Relaxed structures: amorphous Fe68P21Si11

A learned potential made each cell by melting and quenching, and DFT then relaxed it at 0 K.

A cell of the glass, with its volume free (Fe66P20Si11), relaxed in r2SCAN:
97
Lattice="10.4393 0 0 0 10.4393 0 0 0 10.4393" pbc="T T T"
Fe 0.676 6.796 0.029
Fe 0.507 0.169 0.12
Fe 8.68 1.28 0.056
Fe 4.846 7.982 0.304
P 4.715 0.067 0.489
Fe 2.33 1.9 0.535
Fe 6.94 9.8 0.599
Fe 1.346 4.178 0.713
P 1.523 8.712 0.711
Si 7.177 7.502 0.941
Si 2.804 6.326 1.202
Fe 5.979 3.896 1.276
Si 7.157 1.945 1.63
P 10.149 5.571 1.552
P 9.192 10.056 1.554
Fe 9.004 3.592 1.663
Fe 0.21 1.839 1.81
Fe 5.163 6.151 1.916
Fe 9.32 7.67 1.972
Fe 4.389 1.813 2.076
Fe 3.494 4.092 2.056
Fe 3.306 9.608 2.128
Fe 7.671 5.492 2.24
P 5.429 8.489 2.477
Fe 1.224 7.46 2.635
P 2.134 0.986 2.725
Fe 0.615 9.758 2.702
Fe 7.547 9.111 2.88
Fe 8.685 1.12 3.063
Fe 3.537 7.368 3.25
Fe 1.51 3.134 3.428
Si 1.992 5.374 3.441
P 5.927 4.844 3.649
Fe 7.065 2.909 3.748
P 9.693 3.032 3.805
Fe 10.148 5.415 3.781
P 8.409 6.936 3.933
P 4.573 2.944 4.041
Fe 6.049 6.99 4.226
P 7.22 0.267 4.437
Fe 0.534 1.025 4.549
Fe 10.167 8.287 4.488
Fe 2.367 9.248 4.529
Fe 5.127 9.491 4.514
Fe 3.357 1.059 4.607
Fe 3.931 5.081 4.67
Fe 7.872 4.911 5.031
Fe 5.744 1.533 5.295
Fe 1.822 6.881 5.281
Fe 7.726 8.557 5.272
P 4.057 7.25 5.437
Fe 8.633 2.11 5.625
P 1.945 2.526 5.648
Si 9.365 10.261 5.689
Fe 9.693 6.341 6.103
Fe 1.412 4.655 6.337
Si 6.669 3.378 6.393
Fe 5.718 5.536 6.354
Si 0.923 8.857 6.386
Fe 4.096 3.173 6.506
Si 4.504 0.085 6.635
P 9.447 4.056 6.583
Fe 5.543 8.2 6.709
Fe 2.166 0.41 6.765
Fe 7.187 10.301 6.755
P 7.442 7.065 6.874
Fe 3.144 8.507 7.214
Fe 0.439 2.438 7.309
Fe 3.436 5.635 7.307
Fe 9.251 8.523 7.257
Fe 6.01 1.613 7.739
Fe 1.094 6.838 7.654
Fe 7.789 5.08 7.98
Fe 9.72 0.426 8.118
Fe 8.279 2.54 8.154
Fe 5.462 3.949 8.511
Si 5.018 6.895 8.583
Fe 3.875 1.377 8.692
Fe 2.473 3.334 8.7
Fe 10.193 4.702 8.739
P 1.592 1.046 8.809
P 9.62 7.039 8.784
Fe 0.852 9.018 8.769
Fe 5.316 9.613 8.796
P 7.533 0.15 8.954
Fe 7.137 7.911 8.952
P 1.913 5.423 9.154
Fe 2.875 7.484 9.406
Si 10.434 2.579 9.842
Fe 2.921 9.832 9.809
Fe 4.006 5.225 10.042
Fe 9.062 8.903 10.036
Fe 6.08 1.685 10.115
Si 7.726 3.683 10.087
Fe 6.363 5.699 10.141
P 4.242 3.031 10.402
Fe 8.665 5.972 10.384

A cell of the glass, with its volume free (Fe70P22Si11), relaxed in r2SCAN:
103
Lattice="10.6056 0 0 0 10.6056 0 0 0 10.6056" pbc="T T T"
Fe 1.231 8.106 0.12
Si 2.961 6.539 0.254
Fe 6.525 10.118 0.375
Fe 0.688 5.657 0.493
Si 4.408 0.412 0.722
Fe 0.175 3.295 0.733
Si 2.317 2.126 0.812
Si 6.219 7.912 1.134
Fe 8.256 1.067 1.295
P 4.734 4.902 1.301
Fe 8.572 8.745 1.357
Fe 0.374 0.881 1.452
Fe 8.944 4.881 1.478
Si 2.805 8.898 1.629
Fe 4.309 2.685 1.708
P 10.071 7.131 1.817
Fe 2.636 4.615 1.911
Si 7.03 3.235 1.991
Fe 6.701 5.8 2.082
Fe 0.472 9.217 2.337
Fe 1.674 6.862 2.493
Fe 4.244 6.919 2.512
Fe 4.956 9.542 2.545
Fe 3.041 0.615 2.637
P 7.279 10.021 2.629
Fe 9.395 2.675 2.712
Si 0.5 4.557 2.739
Fe 5.822 1.28 2.929
Fe 1.55 2.528 3.09
Fe 6.656 7.943 3.37
Fe 5.218 4.119 3.45
P 0.724 0.435 3.633
Fe 9.047 8.488 3.73
Fe 9.011 0.328 3.822
Fe 9.97 6.127 3.837
Fe 2.513 9.133 3.832
Fe 7.659 4.339 4.083
Si 2.942 5.322 4.059
Si 3.799 2.422 4.18
P 7.913 6.498 4.386
P 4.856 8.437 4.527
Fe 5.513 6.191 4.615
Si 0.902 7.619 4.61
Fe 4.455 0.193 4.83
P 8.362 2.333 4.766
Fe 10.078 3.959 4.824
Fe 6.752 10.064 4.874
Fe 2.231 0.864 5.183
Fe 6.038 2.366 5.251
Fe 10.49 1.692 5.388
Fe 1.878 3.396 5.352
Fe 3.225 7.206 5.415
Fe 0.317 9.727 5.503
Fe 4.111 4.422 5.82
Fe 1.103 5.573 5.933
Fe 9.517 7.474 5.926
P 8.73 9.637 5.933
P 6.36 4.458 6.018
P 2.692 9.358 6.023
Fe 7.018 7.856 6.065
Fe 8.636 5.294 6.503
Fe 8.061 1.071 6.6
P 5.735 0.555 6.706
Fe 3.958 2.114 6.737
Fe 4.82 9.071 6.687
Fe 1.2 7.881 7.019
P 1.601 1.847 7.1
Fe 10.51 3.503 7.239
Fe 5.229 6.339 7.207
P 2.962 6.026 7.303
Fe 2.36 3.89 7.755
Fe 7.051 9.612 7.788
Fe 2.565 10.588 7.833
Fe 10.209 0.829 7.854
P 9.992 6.697 7.901
Fe 9.556 9.068 7.948
Fe 6.217 2.29 8.031
P 8.463 2.928 8.072
Si 4.618 4.101 8.249
Fe 6.921 4.676 8.244
Fe 7.629 7.062 8.379
Fe 3.154 8.083 8.478
P 5.53 8.072 8.613
P 1.047 9.28 8.783
Fe 1.369 6.183 8.861
Fe 4.82 10.39 8.918
Fe 9.366 4.889 9.085
Fe 8.143 0.696 9.172
P 0.827 4.099 9.337
Fe 1.308 1.891 9.382
Fe 3.826 1.983 9.385
P 8.141 9.008 9.754
Fe 5.331 6.268 10.125
Fe 9.473 7.159 10.148
P 6.23 1.537 10.16
P 9.863 1.565 10.22
Fe 3.061 4.197 10.176
Fe 5.693 3.671 10.335
P 7.554 5.573 10.33
Fe 2.378 10.364 10.332
Fe 8.083 3.119 10.42
Fe 10.175 9.868 10.394
Fe 4.358 8.519 10.576

A cell of the glass, with its volume free (Fe66P20Si11), relaxed in r2SCAN:
97
Lattice="10.4661 0 0 0 10.4661 0 0 0 10.4661" pbc="T T T"
P 6.748 3.036 0.199
P 9.081 5.826 0.247
Fe 2.616 9.425 0.406
Fe 10.437 7.642 0.532
Fe 7.724 7.722 0.469
P 0.47 9.904 0.47
Si 2.944 4.698 0.6
Fe 8.955 3.619 0.749
P 4.872 10.229 0.651
P 2.611 1.326 0.769
Fe 8.174 1.325 0.8
Fe 4.854 2.033 0.976
P 5.878 6.666 1.069
P 7.355 9.775 1.215
Fe 5.246 4.429 1.458
Fe 0.918 3.446 1.67
Fe 3.642 6.838 1.688
Si 1.221 6.06 1.894
Fe 7.709 5.637 1.988
Fe 5.614 8.667 1.952
Fe 9.449 9.857 2.069
Fe 1.264 0.675 2.376
Fe 3.149 2.954 2.446
Fe 3.737 0.295 2.537
Fe 7.257 2.809 2.489
Si 9.022 7.5 2.469
Fe 1.27 8.549 2.485
Si 9.607 1.909 2.55
Fe 7.556 0.419 3.228
P 5.4 1.639 3.228
Fe 9.507 4.311 3.32
P 3.722 4.944 3.325
Si 3.92 8.604 3.437
Fe 5.469 6.346 3.473
P 7.108 4.608 3.782
Fe 1.564 4.6 3.885
Fe 2.507 6.877 3.877
Si 6.65 8.384 3.998
Fe 5.266 3.62 4.07
Fe 10.389 6.453 4.082
Fe 10.254 0.213 4.312
Fe 0.817 2.41 4.26
Fe 8.935 8.712 4.448
Fe 2.274 10.091 4.415
Fe 3.379 1.864 4.669
Fe 8.584 2.478 4.658
Fe 8.001 6.482 4.663
P 0.854 8.314 4.888
P 8.106 0.218 5.406
Fe 5.854 1.225 5.443
P 5.231 9.449 5.49
Fe 3.78 5.347 5.685
Fe 9.923 4.82 5.8
Fe 5.673 7.003 5.927
Fe 3.353 8.282 5.902
Fe 7.249 4.235 5.957
P 1.745 4.214 6.134
P 1.584 1.318 6.182
P 5.125 3.31 6.175
Fe 1.676 6.521 6.274
Fe 9.898 1.08 6.59
Fe 9.842 7.433 6.574
Fe 7.573 8.497 6.623
Fe 3.48 0.255 6.72
Fe 1.144 9.55 6.716
P 8.878 2.992 6.948
P 7.77 6.154 6.981
Fe 3.223 2.707 7.346
Fe 7.495 0.344 7.544
Fe 5.48 4.984 7.626
Si 5.351 1.403 7.734
Fe 0.611 3.112 7.73
Si 3.977 6.911 7.745
Fe 5.203 9.274 7.694
P 9.467 9.586 7.682
Fe 7.047 3.102 8.327
Fe 2.661 4.952 8.402
P 0.673 6.456 8.373
Si 2.837 9.075 8.381
Fe 6.283 7.024 8.47
Fe 1.28 0.748 8.667
Fe 9.203 4.561 8.666
Fe 8.828 7.24 8.795
Fe 9.002 1.613 8.856
Fe 0.622 8.659 8.93
Si 7.064 9.033 9.05
Fe 3.757 0.677 9.282
Fe 4.74 3.306 9.341
Fe 6.384 0.836 9.745
Fe 2.383 2.89 9.775
Fe 4.546 5.843 9.832
Fe 6.966 5.141 9.879
Fe 4.669 8.302 9.916
Fe 8.981 9.856 9.921
Si 0.163 2.678 10.001
Fe 0.682 5.005 10.123
Fe 2.334 7.024 10.052

A cell of the glass, with its volume free (Fe70P22Si11), relaxed in r2SCAN:
103
Lattice="10.6444 0 0 0 10.6444 0 0 0 10.6444" pbc="T T T"
P 1.354 6.316 0.138
Fe 3.318 5.107 0.24
P 10.11 9.311 0.186
Fe 1.168 10.539 0.242
Fe 3.497 0.93 0.298
Fe 3.568 7.515 0.523
Fe 6.694 7.26 0.625
Fe 10.288 1.828 0.7
Fe 9.569 5.729 0.959
Fe 7.885 0.978 1.202
Si 7.274 4.993 1.303
Fe 2.143 3.184 1.422
P 6.977 9.505 1.359
Si 6.24 2.754 1.505
Fe 0.955 8.068 1.531
Fe 5.472 0.481 1.671
P 0.131 3.953 1.768
Fe 8.864 8.378 1.753
Fe 5.026 6.084 2.017
Si 1.752 1.072 2.091
Fe 3.088 9.811 2.05
Fe 8.673 3.204 2.15
Fe 1.593 5.779 2.433
Fe 10.537 10.175 2.443
P 3.469 4.485 2.515
Fe 3.977 2.084 2.699
P 3.01 7.652 2.732
Fe 5.361 8.513 2.695
Fe 7.701 6.558 2.911
P 9.192 1.258 3.108
Si 10.16 6.996 3.099
Fe 7.865 10.154 3.375
Fe 6.863 1.93 3.612
Fe 0.501 2.453 3.564
Fe 9.895 4.856 3.571
Fe 5.296 3.997 3.672
P 4.497 10.604 3.659
Si 7.649 4.322 3.96
Fe 1.181 8.552 4.056
Fe 2.387 0.66 4.345
Fe 3.436 6.154 4.347
P 7.064 8.225 4.269
Fe 2.768 3.467 4.482
Fe 9.309 8.577 4.574
Fe 5.994 6.139 4.733
Fe 3.62 8.726 4.669
Fe 10.558 0.234 4.765
Fe 4.802 1.77 4.96
Fe 9.009 2.545 5.068
Fe 5.924 9.931 5.115
P 0.558 4.345 5.161
Fe 8.526 6.249 5.184
Fe 0.335 6.642 5.429
P 6.825 1.157 5.777
P 4.556 4.601 5.815
Fe 6.528 3.518 5.915
P 1.734 9.859 5.872
Fe 8.43 10.267 6.146
P 3.037 1.928 6.217
Fe 2.399 5.148 6.322
Fe 1.032 2.669 6.371
Fe 7.075 7.894 6.406
Fe 2.365 7.777 6.563
P 4.999 8.659 6.632
Fe 3.757 10.51 6.664
Fe 10.546 8.989 6.799
Si 10.121 1.093 6.874
Si 8.682 4.1 6.874
Fe 4.489 6.575 6.979
Fe 6.675 5.613 7.179
Fe 5.265 1.86 7.387
Fe 7.962 1.89 7.488
Fe 0.131 4.841 7.547
Fe 8.978 6.549 7.568
P 0.572 7.003 7.77
P 8.468 8.816 7.948
Fe 6.436 10.259 7.894
P 1.993 3.897 8.17
Fe 4.372 4.243 8.213
Fe 1.872 10.119 8.242
Fe 2.962 1.965 8.439
Si 6.651 3.561 8.428
Fe 3.873 8.426 8.604
Fe 6.538 7.797 8.724
Fe 9.943 2.642 8.755
Fe 2.481 6.129 8.754
Fe 10.05 10.476 8.816
Si 4.342 0.144 8.878
P 1.041 1.408 9.36
P 9.499 4.929 9.391
Si 4.872 6.353 9.493
Si 8.132 1.021 9.566
Fe 7.367 5.626 9.561
Fe 1.156 8.198 9.566
Fe 9.223 7.389 9.846
Fe 5.765 1.779 9.937
Fe 0.81 4.228 10.145
Fe 8.001 9.452 10.076
P 3.691 3.004 10.326
Fe 8.059 3.274 10.348
Fe 5.356 9.315 10.445
P 2.933 9.451 10.376
Fe 5.587 4.3 10.467
